Relaxed structures from a DFT study of the reaction O-H* + Cu(dmap)2 → O-Cu(dmap)* + Hdmap (first ligand exchange; dmap = 1-dimethylamino-2-propoxo) on α-cristobalite SiO2(101) with 4.9 single silanols per nm²

They can include metastable forms and reference structures, such as a clean host or a free molecule. Learned potentials proposed many of the starting structures, and made any amorphous part.

A slab (C5CuH27NO65Si32, net moment 1 μB), relaxed in r2SCAN+rVV10 with the first 40 atoms held:
131
Lattice="12.8567 0 0 -2.0524 12.6918 0 0 0 25" pbc="T T F"
H 7.08 2.814 6
H 3.353 5.987 6
H -0.375 9.16 6
H 8.755 12.333 6
H 1.73 0.184 6.474
H 10.859 3.357 6.474
H 7.132 6.53 6.474
H 3.405 9.703 6.474
O 5.86 1.102 7.332
O 2.133 4.275 7.332
O 11.262 7.448 7.332
O 7.535 10.621 7.332
Si 6.589 2.542 7.355
Si 2.862 5.715 7.355
Si -0.866 8.888 7.355
Si 8.264 12.061 7.355
Si 2.254 0.295 7.843
O 9.267 0.518 7.774
Si 11.383 3.467 7.843
O 5.539 3.691 7.774
Si 7.656 6.64 7.843
O 1.812 6.864 7.774
Si 3.929 9.813 7.843
O 10.941 10.037 7.774
O 0 2.816 7.898
O 9.129 5.989 7.898
O 5.402 9.162 7.898
O 1.675 12.335 7.898
Si 5.232 0.017 8.345
O 2.383 1.84 8.29
Si 1.505 3.19 8.345
O 11.512 5.013 8.29
Si 10.634 6.363 8.345
O 7.785 8.186 8.29
Si 6.907 9.536 8.345
O 4.058 11.358 8.29
O 7.806 2.577 8.414
O 4.078 5.75 8.414
O 0.351 8.923 8.414
O 9.481 12.096 8.414
Si 9.112 1.722 8.85
Si 10.775 11.239 8.849
O 10.408 2.682 8.861
Si 5.377 4.89 8.854
O 6.678 5.847 8.863
Si 1.65 8.062 8.851
O 2.949 9.023 8.865
O -0.772 12.187 8.866
O 1.523 3.874 9.795
O 10.676 7.02 9.816
O 6.921 10.161 9.831
O 5.221 0.616 9.858
O 5.196 4.291 10.345
O 1.461 7.458 10.338
O 10.528 10.684 10.344
O 8.971 1.154 10.352
O 0.191 2.142 11.234
Si 0.884 3.607 11.241
O 9.187 5.375 11.202
Si 9.993 6.778 11.249
Si 4.608 0.43 11.343
O 5.439 8.579 11.316
Si 6.265 9.973 11.292
O 1.73 11.726 11.395
O -0.197 4.759 11.584
O 8.987 7.991 11.584
O 5.312 11.228 11.612
O 3.616 1.653 11.714
Si 9.464 1.404 11.876
Si 5.691 4.54 11.87
Si 1.939 7.653 11.872
Si 11.054 10.854 11.863
O -0.343 10.181 11.992
O 10.94 0.805 12.147
O 7.161 3.921 12.122
O 3.41 7.047 12.123
O 9.578 2.98 12.219
O 5.823 6.118 12.171
O 2.043 9.221 12.239
O 2.074 3.726 12.317
Si 8.702 4.327 12.344
O -1.627 12.407 12.284
Si 12.499 1.129 12.383
O 11.145 6.768 12.388
Si 4.948 7.46 12.384
O 7.444 9.961 12.401
Si 1.174 10.567 12.376
O 5.78 0.429 12.47
Si -0.399 5.887 12.731
O 8.405 0.665 12.83
Si 3.346 2.843 12.794
O 0.883 6.869 12.821
Si 8.755 9.09 12.751
Si 5.12 12.301 12.821
O 4.653 3.798 12.865
O 10.027 10.088 12.851
O -0.088 1.828 13.834
O 8.925 5.024 13.806
O 5.125 8.005 13.903
O 1.333 10.993 13.939
H 0.85 1.917 14.083
H 9.835 4.993 14.133
O 2.846 2.281 14.219
O -0.742 5.159 14.15
H 8.681 7.405 14.219
H 6.02 8.262 14.159
O 8.44 8.337 14.161
H -0.404 4.263 14.269
O 4.923 11.639 14.253
H 1.01 11.829 14.315
H 3.325 1.592 14.771
Cu 3.331 12.182 14.947
O 3.872 0.375 15.531
H 2.606 9.359 15.574
H 4.355 9.496 15.765
C 3.4 9.644 16.261
N 3.254 11.066 16.609
H -0.544 12.486 16.631
H 1.198 10.736 16.67
C 3.617 0.138 16.905
H 5.295 11.372 16.936
H 1.935 1.473 16.992
C 2.165 0.433 17.226
H 3.346 9.027 17.167
C 1.92 11.373 17.184
H 4.258 0.796 17.513
C 4.358 11.501 17.476
H 4.237 12.552 17.734
H 1.954 0.264 18.284
H 1.905 11.134 18.254
H 4.373 10.904 18.396

A slab (C5CuH27NO65Si32, net moment 1 μB), relaxed in r2SCAN+rVV10 with the first 40 atoms held:
131
Lattice="12.8567 0 0 -2.0524 12.6918 0 0 0 25" pbc="T T F"
H 7.08 2.814 6
H 3.353 5.987 6
H -0.375 9.16 6
H 8.755 12.333 6
H 1.73 0.184 6.474
H 10.859 3.357 6.474
H 7.132 6.53 6.474
H 3.405 9.703 6.474
O 5.86 1.102 7.332
O 2.133 4.275 7.332
O 11.262 7.448 7.332
O 7.535 10.621 7.332
Si 6.589 2.542 7.355
Si 2.862 5.715 7.355
Si -0.866 8.888 7.355
Si 8.264 12.061 7.355
Si 2.254 0.295 7.843
O 9.267 0.518 7.774
Si 11.383 3.467 7.843
O 5.539 3.691 7.774
Si 7.656 6.64 7.843
O 1.812 6.864 7.774
Si 3.929 9.813 7.843
O 10.941 10.037 7.774
O 0 2.816 7.898
O 9.129 5.989 7.898
O 5.402 9.162 7.898
O 1.675 12.335 7.898
Si 5.232 0.017 8.345
O 2.383 1.84 8.29
Si 1.505 3.19 8.345
O 11.512 5.013 8.29
Si 10.634 6.363 8.345
O 7.785 8.186 8.29
Si 6.907 9.536 8.345
O 4.058 11.358 8.29
O 7.806 2.577 8.414
O 4.078 5.75 8.414
O 0.351 8.923 8.414
O 9.481 12.096 8.414
Si 10.77 11.237 8.845
Si 9.11 1.721 8.851
O 10.409 2.68 8.861
Si 5.378 4.891 8.852
O 6.679 5.848 8.863
Si 1.649 8.064 8.853
O 2.951 9.021 8.866
O -0.773 12.182 8.868
O 5.24 0.621 9.843
O 1.553 3.836 9.821
O 10.687 7.019 9.815
O 6.912 10.164 9.832
O 5.2 4.306 10.349
O 10.47 10.666 10.323
O 8.965 1.155 10.355
O 1.464 7.482 10.352
O 0.207 2.098 11.235
O 9.228 5.335 11.184
Si 10.017 6.745 11.249
Si 4.652 0.413 11.33
Si 0.923 3.549 11.271
O 5.482 8.562 11.337
Si 6.293 9.966 11.309
O 1.815 11.69 11.407
O -0.143 4.714 11.62
O 8.993 7.936 11.603
O 3.632 1.62 11.672
O 5.326 11.198 11.673
O -0.322 10.13 11.801
Si 11.069 10.801 11.815
Si 9.48 1.384 11.876
Si 5.707 4.532 11.871
Si 1.943 7.665 11.887
O 10.953 0.767 12.118
O 7.181 3.917 12.101
O 3.42 7.06 12.122
O 9.6 2.957 12.237
O 5.822 6.104 12.219
Si 8.724 4.306 12.335
O 2.03 9.22 12.315
O -1.612 12.349 12.251
O 5.84 0.475 12.417
Si 12.513 1.066 12.365
O 2.081 3.61 12.397
O 11.175 6.728 12.381
Si 4.958 7.457 12.401
O 7.495 9.952 12.394
Si 1.133 10.568 12.351
Si -0.368 5.858 12.743
O 8.44 0.645 12.849
Si 3.406 2.766 12.798
O 0.906 6.851 12.835
Si 8.788 9.057 12.754
O 10.089 10.018 12.839
Si 5.123 12.325 12.833
O 4.677 3.766 12.855
O -0.088 1.737 13.833
O 8.935 5.022 13.791
O 5.104 8.023 13.921
O 0.955 11.041 13.879
H 0.838 1.76 14.118
H 9.839 4.984 14.132
O 3.043 2.123 14.24
O -0.71 5.152 14.175
H 8.674 7.383 14.222
H 5.994 8.289 14.185
O 8.461 8.323 14.172
H -0.381 4.253 14.295
O 4.94 11.696 14.285
H 1.334 11.828 14.336
H 3.608 1.45 14.678
H 1.794 8.962 15.112
Cu 3.506 11.424 15.283
O 2.131 12.683 15.563
H 3.392 8.468 15.702
H 1.535 0.016 15.982
C 2.427 8.884 15.993
H 0.593 10.533 16.163
N 2.622 10.235 16.562
H 2.253 1.452 16.732
H 1.949 8.231 16.732
C 2.148 0.371 16.813
C 1.458 12.393 16.78
C 1.32 10.878 16.898
H 4.474 9.767 17.448
H 4.116 0.083 17.618
H 1.631 0.143 17.747
C 3.503 10.165 17.743
H 0.998 10.564 17.897
H 3.637 11.161 18.165
H 3.063 9.509 18.503

A slab (C5CuH27NO65Si32, net moment 1 μB), relaxed in r2SCAN+rVV10 with the first 40 atoms held:
131
Lattice="12.8567 0 0 -2.0524 12.6918 0 0 0 25" pbc="T T F"
H 7.08 2.814 6
H 3.353 5.987 6
H -0.375 9.16 6
H 8.755 12.333 6
H 1.73 0.184 6.474
H 10.859 3.357 6.474
H 7.132 6.53 6.474
H 3.405 9.703 6.474
O 5.86 1.102 7.332
O 2.133 4.275 7.332
O 11.262 7.448 7.332
O 7.535 10.621 7.332
Si 6.589 2.542 7.355
Si 2.862 5.715 7.355
Si -0.866 8.888 7.355
Si 8.264 12.061 7.355
Si 2.254 0.294 7.843
O 9.266 0.518 7.774
Si 11.383 3.467 7.843
O 5.539 3.691 7.774
Si 7.656 6.64 7.843
O 1.812 6.864 7.774
Si 3.929 9.813 7.843
O 10.942 10.037 7.774
O 0 2.816 7.898
O 9.129 5.989 7.898
O 5.402 9.162 7.898
O 1.675 12.335 7.898
Si 5.232 0.017 8.345
O 2.383 1.84 8.29
Si 1.505 3.19 8.345
O 11.512 5.013 8.29
Si 10.634 6.363 8.345
O 7.785 8.186 8.29
Si 6.907 9.536 8.345
O 4.058 11.358 8.29
O 7.806 2.577 8.414
O 4.078 5.75 8.414
O 0.351 8.923 8.414
O 9.48 12.096 8.414
Si 9.101 1.719 8.851
O 10.408 2.669 8.865
Si 5.377 4.891 8.853
O 6.68 5.847 8.865
Si 1.647 8.064 8.858
O 2.957 9.011 8.865
Si 10.781 11.244 8.851
O -0.771 12.193 8.864
O 5.272 0.672 9.81
O 1.564 3.812 9.832
O 10.673 6.995 9.828
O 6.919 10.139 9.846
O 8.871 1.15 10.345
O 5.189 4.31 10.35
O 1.417 7.507 10.358
O 10.574 10.725 10.369
O 0.116 2.103 11.198
O 9.232 5.299 11.219
O 1.872 11.585 11.183
Si 4.641 0.341 11.252
Si 0.898 3.518 11.265
Si 10.02 6.714 11.27
O 5.514 8.478 11.332
Si 6.294 9.898 11.315
O 3.564 1.501 11.603
O -0.124 4.718 11.604
O 9.01 7.918 11.632
O 5.295 11.108 11.679
Si 9.407 1.325 11.861
Si 5.674 4.488 11.885
Si 1.917 7.671 11.893
Si -1.757 10.892 11.889
O 10.881 0.686 11.99
O 3.386 7.022 12.046
O 7.157 3.895 12.109
O -0.28 10.286 12.059
O 5.82 0.437 12.345
O 9.543 2.887 12.265
O 5.751 6.041 12.311
O 2.032 9.211 12.346
Si 12.387 1.126 12.361
O 2.05 3.5 12.409
Si 8.703 4.263 12.356
O 11.178 6.699 12.4
Si 4.907 7.419 12.404
O 7.48 9.895 12.421
Si 1.278 10.649 12.389
O -1.664 12.435 12.399
Si 3.385 2.642 12.722
O 4.646 3.642 12.814
Si -0.359 5.83 12.756
Si 8.814 9.051 12.773
O 10.073 10.07 12.84
Si 5.062 12.269 12.794
O 8.41 0.543 12.86
O 0.893 6.849 12.851
O 12.49 1.927 13.762
O 8.909 4.967 13.817
O 1.523 11.395 13.776
O 4.949 8.031 13.904
O 3.173 1.822 14.139
H -0.493 4.11 14.159
H 9.813 4.945 14.158
O -0.673 5.063 14.161
H 8.643 7.389 14.249
O 8.625 8.353 14.229
H 5.736 8.497 14.198
O 4.793 11.644 14.264
H 3.867 11.398 14.395
H 0.204 1.529 14.494
H -1.243 9.708 14.631
Cu 0.346 12.488 14.679
H 2.571 2.193 14.803
H 0.458 9.336 14.997
C -0.485 9.688 15.411
O 1.213 0.953 15.552
H 10.527 11.401 15.703
N -0.298 11.038 15.966
H 11.427 0.846 16.126
H -0.811 9.006 16.205
H 1.667 10.627 16.55
C -1.577 11.583 16.476
C 0.603 0.391 16.698
C 12.106 1.026 16.96
C 0.749 10.999 17.001
H 12.219 2.104 17.083
H 10.979 11.048 17.387
H 0.925 11.995 17.403
H 1.247 0.575 17.573
H 0.448 10.33 17.816
H 11.658 0.622 17.87

A slab (C5CuH27NO65Si32, net moment 1 μB), relaxed in r2SCAN+rVV10 with the first 40 atoms held:
131
Lattice="12.8567 0 0 -2.0524 12.6918 0 0 0 25" pbc="T T F"
H 7.08 2.814 6
H 3.353 5.987 6
H -0.375 9.16 6
H 8.755 12.333 6
H 1.73 0.184 6.474
H 10.859 3.357 6.474
H 7.132 6.53 6.474
H 3.405 9.703 6.474
O 5.86 1.102 7.332
O 2.133 4.275 7.332
O 11.262 7.448 7.332
O 7.535 10.621 7.332
Si 6.589 2.542 7.355
Si 2.862 5.715 7.355
Si -0.866 8.888 7.355
Si 8.264 12.061 7.355
Si 2.254 0.294 7.843
O 9.266 0.518 7.774
Si 11.383 3.467 7.843
O 5.539 3.691 7.774
Si 7.656 6.64 7.843
O 1.812 6.864 7.774
Si 3.929 9.813 7.843
O 10.942 10.037 7.774
O 0 2.816 7.898
O 9.129 5.989 7.898
O 5.402 9.162 7.898
O 1.675 12.335 7.898
Si 5.232 0.017 8.345
O 2.383 1.84 8.29
Si 1.505 3.19 8.345
O 11.512 5.013 8.29
Si 10.634 6.363 8.345
O 7.785 8.186 8.29
Si 6.907 9.536 8.345
O 4.058 11.358 8.29
O 7.806 2.577 8.414
O 4.078 5.75 8.414
O 0.351 8.923 8.414
O 9.48 12.096 8.414
Si 1.645 8.062 8.846
Si 10.777 11.24 8.846
Si 9.109 1.719 8.856
O 10.408 2.677 8.863
Si 5.377 4.895 8.862
O 6.682 5.845 8.863
O 2.95 9.017 8.867
O -0.772 12.19 8.865
O 1.528 3.864 9.801
O 10.651 7.004 9.825
O 6.985 10.152 9.827
O 5.233 0.61 9.861
O 1.397 7.466 10.325
O 10.554 10.678 10.341
O 8.951 1.146 10.358
O 5.184 4.366 10.38
O 0.158 2.132 11.212
Si 0.879 3.584 11.24
O 5.47 8.516 11.228
Si 4.619 0.389 11.339
O 9.231 5.33 11.258
Si 10.003 6.754 11.278
Si 6.303 9.907 11.261
O 1.74 11.684 11.356
O 5.313 11.148 11.536
O -0.189 4.742 11.593
O 8.985 7.953 11.633
O 3.634 1.608 11.729
Si 1.928 7.625 11.842
Si 9.433 1.35 11.894
Si 5.664 4.568 11.919
Si 11.063 10.861 11.862
O 3.405 7.005 11.973
O -0.338 10.181 12.031
O 10.924 0.776 12.142
O 7.136 3.943 12.127
O 2.056 9.189 12.241
O 9.507 2.915 12.282
O 2.062 3.661 12.327
O -1.614 12.417 12.272
Si 12.481 1.122 12.369
Si 8.683 4.298 12.388
O 5.775 6.126 12.35
O 11.181 6.766 12.388
Si 4.903 7.488 12.351
O 7.427 9.882 12.421
Si 1.195 10.541 12.364
O 5.789 0.342 12.47
Si -0.382 5.868 12.742
O 8.401 0.538 12.833
Si 3.344 2.798 12.804
O 0.912 6.838 12.826
Si 8.784 9.075 12.793
O 10.015 10.123 12.835
Si 5.114 12.175 12.775
O 4.635 3.77 12.879
O -0.114 1.827 13.818
O 4.992 8.186 13.814
O 8.859 4.973 13.859
H 4.969 9.154 13.867
O 1.413 11.006 13.918
H 0.821 1.895 14.082
O 4.871 11.373 14.138
O 2.857 2.218 14.228
O -0.717 5.143 14.162
H 9.767 5.079 14.174
H -0.433 4.226 14.256
H 8.255 7.552 14.329
O 8.7 8.402 14.26
H 0.991 11.795 14.29
H 3.374 1.551 14.769
Cu 3.345 12.04 14.919
O 3.988 0.36 15.553
H 2.744 9.299 15.842
H 4.495 9.425 16.09
C 3.522 9.651 16.518
N 3.397 11.106 16.697
H -0.38 12.579 16.797
C 3.796 0.219 16.947
H 1.341 10.814 16.865
H 5.453 11.427 16.899
H 2.134 1.58 17.027
C 2.364 0.555 17.317
C 2.093 11.472 17.306
H 4.47 0.906 17.484
H 3.425 9.143 17.485
C 4.542 11.629 17.458
H 6.49 0.012 17.595
H 2.201 0.458 18.393
H 4.595 11.143 18.44
H 2.121 11.299 18.389
